Relaxed structures: Pcca BiGaO3(100) on P3221 SiO2(10-10)

1 cell of BiGaO3(100) on 2 of SiO2(10-10), with [010] along [0001]; the film is strained by +4.7% and −1.3% in the plane and −1.1% along its normal. The learned potential PET-MAD placed the film on the substrate, for up to three pairs of terminations. DFT then relaxed up to 6 Å on each side of the interface, with the rest of the substrate held and the rest of the film rigid, and the same atoms of each slab alone.

The interface (14 Bi, 14 Ga, 102 O and 30 Si atoms), relaxed in r2SCAN+rVV10:
160
Lattice="0 5.3827 0 -9.748 0 0 0 0 53.76" pbc="T T F"
O -5.275 4.505 6.967
O -0.401 4.505 6.967
Si -4.905 3.753 8.218
Si -0.031 3.753 8.218
O -5.613 2.419 8.76
O -0.739 2.419 8.76
O -8.673 4.196 9.314
O -3.799 4.196 9.314
O -7.62 1.178 9.904
O -2.746 1.178 9.904
Si -6.153 1.794 10.15
Si -1.279 1.794 10.15
Si -8.588 5.38 10.426
Si -3.714 5.38 10.426
O -5.193 0.599 10.657
O -0.319 0.599 10.657
O -6.186 2.972 11.252
O -1.312 2.972 11.252
O -8.052 4.76 11.809
O -3.178 4.76 11.809
Si -7.129 3.579 12.413
Si -2.255 3.579 12.413
O -8.072 2.396 12.977
O -3.198 2.396 12.977
O -6.204 4.193 13.578
O -1.33 4.193 13.578
O -5.219 1.19 14.146
O -0.345 1.19 14.146
Si -8.616 1.794 14.372
Si -3.742 1.794 14.372
Si -6.179 0 14.672
Si -1.305 0 14.672
O -7.656 0.604 14.898
O -2.782 0.604 14.898
O -8.641 2.984 15.466
O -3.767 2.984 15.466
O -5.636 4.779 16.064
O -0.762 4.779 16.064
Si -9.575 3.588 16.632
Si -4.701 3.588 16.632
O -5.636 2.398 17.201
O -0.762 2.398 17.201
O -8.641 4.193 17.799
O -3.767 4.193 17.799
O -7.656 1.19 18.367
O -2.782 1.19 18.367
Si -6.179 1.794 18.593
Si -1.305 1.794 18.593
Si -8.616 0 18.893
Si -3.742 0 18.893
O -5.219 0.604 19.119
O -0.345 0.604 19.119
O -6.204 2.984 19.687
O -1.33 2.984 19.687
O -8.073 4.779 20.285
O -3.199 4.779 20.285
Si -7.138 3.588 20.853
Si -2.264 3.588 20.853
O -8.073 2.398 21.422
O -3.199 2.398 21.422
O -6.204 4.193 22.02
O -1.33 4.193 22.02
O -5.219 1.19 22.588
O -0.345 1.19 22.588
Si -8.616 1.794 22.814
Si -3.742 1.794 22.814
Si -1.308 0.007 23.103
Si -6.174 5.382 23.115
O -7.654 0.6 23.323
O -2.788 0.596 23.325
O -8.686 2.957 23.943
O -3.768 2.975 23.923
O -5.628 4.764 24.505
O -0.748 4.811 24.5
Si -9.707 3.517 25.059
Si -4.78 3.502 25.067
O -5.785 2.289 25.433
O -1.049 2.384 25.44
O -7.913 1.076 26.332
O -8.887 4.002 26.381
O -3.953 3.974 26.383
O -3.112 1.068 26.505
Si -6.45 1.657 26.763
Si -1.669 1.739 26.786
Si -8.893 0.061 27.113
O -5.553 0.409 27.34
O -0.665 0.56 27.275
Si -3.993 5.328 27.277
O -6.527 2.721 27.932
O -1.763 2.827 27.95
O -8.381 0.014 28.669
O -3.467 5.135 28.812
Bi -6.812 3.921 29.611
O -8.731 2.956 29.84
Bi -1.581 3.384 29.899
Ga -8.899 1.161 30.074
Ga -3.778 0.66 30.392
O -3.503 2.478 30.498
O -0.862 1.398 30.788
O -5.308 0.111 31.196
O -7.998 0.151 31.285
O -2.683 5.078 31.621
O -6.808 2.689 31.769
Ga -6.472 0.927 32.417
Ga -1.555 0.887 32.508
Bi -4.143 3.513 32.51
Bi -8.618 3.705 32.462
O -2.271 2.46 33.161
O -7.184 4.897 33.514
O -0.436 0.127 33.762
O -5.223 1.589 33.75
O -8.257 2.286 34.336
O -3.371 4.769 34.33
Ga -4.226 0.838 35.139
Bi -6.633 3.552 35.149
Bi -1.759 3.556 35.148
Ga -9.1 0.838 35.161
O -3.389 2.293 35.959
O -8.251 4.765 35.966
O -5.315 0.073 36.454
O -0.391 1.583 36.526
O -7.21 2.273 37.008
O -2.33 4.754 37.013
Ga -6.358 0.819 37.816
Ga -1.484 0.819 37.838
Bi -8.829 3.485 37.824
Bi -3.956 3.485 37.828
O -2.336 2.275 38.642
O -7.2 4.75 38.636
O -5.267 1.582 39.13
O -0.445 0.074 39.202
O -8.257 2.286 39.691
O -3.371 4.769 39.684
Ga -9.1 0.838 40.515
Ga -4.226 0.838 40.494
Bi -6.633 3.552 40.504
Bi -1.759 3.556 40.503
O -3.389 2.293 41.313
O -8.251 4.765 41.321
O -0.529 1.635 41.739
O -5.255 0.053 41.834
O -7.286 2.229 42.293
O -2.248 4.664 42.522
Ga -6.379 0.858 43.104
Ga -1.382 0.808 43.153
Bi -8.829 3.586 43.246
Bi -4.08 3.598 43.157
O -6.959 4.637 43.911
O -9.714 0.205 44.193
O -2.481 1.947 44.231
O -5.354 1.736 44.366
O -3.882 4.582 45.12
O -8.278 2.623 45.222
Ga -3.926 0.996 45.262
Ga -9.046 0.971 45.774
Bi -6.646 3.826 45.928
Bi -1.942 2.995 46.277
O -7.813 5.345 46.621
O -0.767 1.392 46.741
O -3.625 1.94 46.774

The strained slab of Pcca BiGaO3(100) alone (14 Bi, 14 Ga and 42 O atoms), relaxed in r2SCAN+rVV10:
70
Lattice="0 5.3827 0 -9.748 0 0 0 0 32" pbc="T T F"
O -0.78 0.329 7.119
O -3.628 5.097 7.06
O -7.757 1.652 7.251
Bi -1.926 4.093 7.568
Bi -6.637 3.233 7.911
Ga -9.031 0.685 8.077
Ga -3.974 0.64 8.575
O -8.325 4.38 8.592
O -3.993 2.44 8.72
O -5.416 5.277 9.433
O -2.495 5.118 9.596
O -9.695 1.426 9.674
O -6.967 2.423 9.936
Bi -8.838 3.434 10.591
Ga -6.393 0.802 10.707
Ga -1.401 0.854 10.688
Bi -4.107 3.399 10.686
O -2.255 2.398 11.279
O -7.316 4.842 11.544
O -5.208 1.594 11.925
O -0.576 0.055 12.137
O -8.265 2.282 12.511
O -3.379 4.764 12.505
Ga -9.108 0.834 13.336
Ga -4.234 0.833 13.314
Bi -6.641 3.548 13.324
Bi -1.767 3.551 13.324
O -3.397 2.289 14.134
O -8.258 4.76 14.141
O -5.323 0.068 14.629
O -0.398 1.578 14.7
O -7.218 2.269 15.183
O -2.337 4.749 15.188
Ga -6.365 0.814 15.991
Ga -1.491 0.814 16.013
Bi -8.837 3.48 15.999
Bi -3.963 3.481 16.003
O -2.343 2.27 16.817
O -7.208 4.745 16.811
O -5.275 1.577 17.305
O -0.452 0.069 17.377
O -8.265 2.282 17.866
O -3.379 4.764 17.859
Ga -9.108 0.834 18.69
Ga -4.234 0.833 18.669
Bi -6.641 3.548 18.679
Bi -1.767 3.551 18.678
O -3.397 2.289 19.488
O -8.258 4.76 19.495
O -0.537 1.631 19.914
O -5.263 0.049 20.009
O -7.293 2.224 20.468
O -2.255 4.66 20.697
Ga -1.39 0.803 21.328
Ga -6.386 0.854 21.279
Bi -4.088 3.593 21.332
Bi -8.837 3.582 21.422
O -6.966 4.632 22.086
O -9.722 0.201 22.368
O -2.489 1.942 22.406
O -5.362 1.731 22.541
O -3.89 4.578 23.296
Ga -3.934 0.991 23.437
O -8.286 2.619 23.397
Ga -9.053 0.967 23.949
Bi -6.653 3.821 24.103
Bi -1.95 2.991 24.452
O -7.82 5.34 24.796
O -0.775 1.387 24.916
O -3.633 1.936 24.949

The interface (14 Bi, 14 Ga, 102 O and 30 Si atoms), relaxed in r2SCAN+rVV10:
160
Lattice="0 5.3827 0 -9.748 0 0 0 0 53.76" pbc="T T F"
O -8.764 3.945 7.345
O -3.89 3.945 7.345
O -6.995 0.761 7.583
O -2.122 0.761 7.583
Si -8.28 5.165 8.134
Si -3.406 5.165 8.134
O -9.342 1.032 8.441
O -4.468 1.032 8.441
Si -5.91 1.584 8.352
Si -1.036 1.584 8.352
O -6.19 2.802 9.296
O -1.316 2.802 9.296
O -7.778 4.863 9.698
O -2.904 4.863 9.698
Si -7.112 3.586 10.394
Si -2.238 3.586 10.394
O -8.122 2.469 10.969
O -3.248 2.469 10.969
O -6.176 4.16 11.58
O -1.302 4.16 11.58
O -5.216 1.18 12.103
O -0.342 1.18 12.103
Si -8.619 1.802 12.348
Si -3.745 1.802 12.348
Si -6.179 0 12.649
Si -1.305 0 12.649
O -7.656 0.604 12.875
O -2.782 0.604 12.875
O -8.641 2.984 13.443
O -3.767 2.984 13.443
O -5.636 4.779 14.041
O -0.762 4.779 14.041
Si -9.575 3.588 14.609
Si -4.701 3.588 14.609
O -5.636 2.398 15.178
O -0.762 2.398 15.178
O -8.641 4.193 15.776
O -3.767 4.193 15.776
O -7.656 1.19 16.344
O -2.782 1.19 16.344
Si -6.179 1.794 16.57
Si -1.305 1.794 16.57
Si -8.616 0 16.87
Si -3.742 0 16.87
O -5.219 0.604 17.096
O -0.345 0.604 17.096
O -6.204 2.984 17.664
O -1.33 2.984 17.664
O -8.073 4.779 18.262
O -3.199 4.779 18.262
Si -7.138 3.588 18.83
Si -2.264 3.588 18.83
O -8.073 2.398 19.399
O -3.199 2.398 19.399
O -6.204 4.193 19.997
O -1.33 4.193 19.997
O -5.219 1.19 20.565
O -0.345 1.19 20.565
Si -8.616 1.794 20.791
Si -3.742 1.794 20.791
Si -6.179 0 21.091
Si -1.305 0 21.091
O -7.656 0.604 21.317
O -2.782 0.604 21.317
O -8.641 2.984 21.885
O -3.767 2.984 21.885
O -5.634 4.785 22.482
O -0.765 4.763 22.483
Si -4.738 3.561 23.038
Si -9.599 3.553 23.052
O -0.776 2.335 23.572
O -5.723 2.394 23.566
O -3.821 4.115 24.238
O -8.709 4.114 24.277
O -7.709 1.119 24.72
O -2.796 1.114 24.666
Si -6.256 1.774 24.959
Si -1.346 1.752 24.966
Si -3.795 5.373 25.248
Si -8.647 5.337 25.328
O -5.263 0.604 25.456
O -0.359 0.608 25.573
O -1.472 2.971 26.015
O -6.333 2.922 26.08
O -8.046 4.794 26.744
O -3.268 4.843 26.674
Si -2.424 3.549 27.197
Si -7.057 3.596 27.36
O -3.458 2.428 27.727
O -7.981 2.6 28.229
O -5.958 4.306 28.32
O -1.541 4.179 28.381
O -0.751 1.391 29.073
Bi -8.511 0.73 29.17
Bi -3.301 0.991 29.227
Ga -0.95 3.099 29.708
Ga -5.627 3.557 29.956
O -5.245 1.758 30.062
O -2.451 2.48 30.682
O -9.676 4.189 30.705
O -7.009 4.187 30.965
O -4.355 4.507 31.052
O -8.713 1.597 31.228
Bi -0.758 0.438 32.025
Bi -5.895 0.665 32.04
Ga -8.273 3.311 31.986
Ga -3.387 3.285 32.097
O -4.142 1.786 32.843
O -9.065 4.667 33.063
O -7.127 2.555 33.345
O -2.239 4.087 33.31
O -0.353 1.868 33.895
O -5.215 4.768 33.888
Bi -8.476 0.602 34.708
Bi -3.602 0.599 34.707
Ga -6.069 3.317 34.697
Ga -1.196 3.316 34.719
O -5.233 1.861 35.517
O -0.346 4.772 35.524
O -7.159 4.082 36.012
O -2.234 2.572 36.084
O -9.054 1.881 36.566
O -4.173 4.783 36.572
Bi -5.799 0.669 37.386
Bi -0.925 0.67 37.383
Ga -8.201 3.336 37.374
Ga -3.327 3.335 37.397
O -4.179 1.88 38.201
O -9.044 4.787 38.194
O -7.111 2.572 38.688
O -2.288 4.081 38.76
O -0.353 1.868 39.249
O -5.215 4.768 39.242
Bi -8.476 0.602 40.062
Bi -3.602 0.599 40.061
Ga -6.069 3.317 40.052
Ga -1.196 3.316 40.073
O -5.233 1.861 40.871
O -0.346 4.772 40.879
O -2.373 2.519 41.297
O -7.098 4.101 41.392
O -9.129 1.926 41.851
O -4.091 4.873 42.081
Bi -5.924 0.557 42.715
Ga -8.222 3.296 42.662
Ga -3.226 3.347 42.712
Bi -0.924 0.568 42.805
O -8.802 4.9 43.469
O -4.325 2.208 43.79
O -1.809 3.949 43.751
O -7.198 2.419 43.925
O -5.725 4.955 44.679
O -0.374 1.531 44.78
Ga -5.77 3.159 44.82
Ga -1.141 3.183 45.332
Bi -8.489 0.329 45.486
Bi -3.785 1.159 45.835
O -9.656 4.193 46.179
O -5.469 2.214 46.333
O -2.611 2.762 46.299
